Relaxed crystal structures

TaNS (P213), relaxed in HSE06:
{"group": "P2_13", "cell": {"a": 5.536}, "sites": [["Ta", "4a", 0.0727, 0.0727, 0.0727], ["S", "4a", 0.3311, 0.3311, 0.3311], ["N", "4a", 0.6521, 0.6521, 0.6521]]}

TaNS (R-3m), relaxed in HSE06:
{"group": "R-3m", "cell": {"a": 3.435, "c": 30.35}, "sites": [["Ta", "6c", 0, 0, 0.2118], ["N", "6c", 0, 0, 0.1413], ["S", "6c", 0, 0, 0.4023]]}

NbNS (R-3m), relaxed in HSE06:
{"group": "R-3m", "cell": {"a": 3.43, "c": 30.233}, "sites": [["Nb", "6c", 0, 0, 0.2115], ["N", "6c", 0, 0, 0.1409], ["S", "6c", 0, 0, 0.4021]]}

GeMoN2S (P3m1), relaxed in HSE06:
{"group": "P3m1", "cell": {"a": 3.034, "c": 9.238}, "sites": [["S", "1a", 0, 0, 0], ["Mo", "1b", "1/3", "2/3", 0.1719], ["N", "1a", 0, 0, 0.2993], ["Ge", "1a", 0, 0, 0.4999], ["N", "1c", "2/3", "1/3", 0.5611]]}

MgMo2N2S2 (P-3m1), relaxed in HSE06:
{"group": "P-3m1", "cell": {"a": 2.998, "c": 12.631}, "sites": [["Mg", "1a", 0, 0, 0], ["N", "2d", "1/3", "2/3", 0.1055], ["Mo", "2d", "2/3", "1/3", 0.2044], ["S", "2d", "1/3", "2/3", 0.331]]}

Mo5Si2N4Te6S2 (P3), relaxed in HSE06:
{"group": "P3", "cell": {"a": 5.97, "c": 25.596}, "sites": [["S", "1a", 0, 0, 0], ["S", "3d", 0.5, 0, 0], ["Mo", "1c", "2/3", "1/3", 0.0627], ["Mo", "3d", 0.1667, 0.3333, 0.0627], ["N", "1a", 0, 0, 0.1094], ["N", "3d", 0.5, 0, 0.1094], ["Si", "1a", 0, 0, 0.1774], ["Si", "3d", 0.5, 0, 0.1774], ["N", "1b", "1/3", "2/3", 0.1954], ["N", "3d", 0.3333, 0.1666, 0.1953], ["Te", "3d", 0.6666, 0, 0.3761], ["Mo", "3d", 0.3333, 0, 0.4469], ["Te", "3d", 0.6667, 0, 0.5177], ["Te", "3d", 0.3333, 0, 0.6758], ["Mo", "3d", 0.6667, 0, 0.7466], ["Te", "3d", 0.3333, 0, 0.8174]]}

Ge2W2Mo3N4Te6S2 (P3), relaxed in HSE06:
{"group": "P3", "cell": {"a": 6.07, "c": 25.716}, "sites": [["S", "1a", 0, 0, 0], ["S", "3d", 0.5, 0, 0], ["W", "1c", "2/3", "1/3", 0.0621], ["W", "3d", 0.1667, 0.3333, 0.0621], ["N", "1a", 0, 0, 0.1086], ["N", "3d", 0.5, 0, 0.1086], ["Ge", "1a", 0, 0, 0.1811], ["Ge", "3d", 0.5, 0, 0.1811], ["N", "1c", "2/3", "1/3", 0.2035], ["N", "3d", 0.1666, 0.3333, 0.2035], ["Te", "3d", 0.6667, 0, 0.3811], ["Mo", "3d", 0.3333, 0, 0.4507], ["Te", "3d", 0.6667, 0, 0.5204], ["Te", "3d", 0.3333, 0, 0.6767], ["Mo", "3d", 0.6667, 0, 0.7464], ["Te", "3d", 0.3333, 0, 0.8161]]}

Ge2W2Mo3N4Te6S2 (P3), relaxed in HSE06:
{"group": "P3", "cell": {"a": 6.079, "c": 25.874}, "sites": [["S", "1a", 0, 0, 0], ["S", "3d", 0.5, 0, 0], ["W", "1c", "2/3", "1/3", 0.0618], ["W", "3d", 0.1667, 0.3333, 0.0618], ["N", "1a", 0, 0, 0.1077], ["N", "3d", 0.5, 0, 0.1077], ["Ge", "1a", 0, 0, 0.1793], ["Ge", "3d", 0.5, 0, 0.1794], ["N", "1b", "1/3", "2/3", 0.201], ["N", "3d", 0.3333, 0.1666, 0.201], ["Te", "3d", 0.6666, 0, 0.3779], ["Mo", "3d", 0.3333, 0, 0.447], ["Te", "3d", 0.6667, 0, 0.5162], ["Te", "3d", 0.3333, 0, 0.68], ["Mo", "1a", 0, 0, 0.7492], ["Mo", "1b", "1/3", "2/3", 0.7492], ["Mo", "1c", "2/3", "1/3", 0.7492], ["Te", "3d", 0.3333, 0, 0.8184]]}
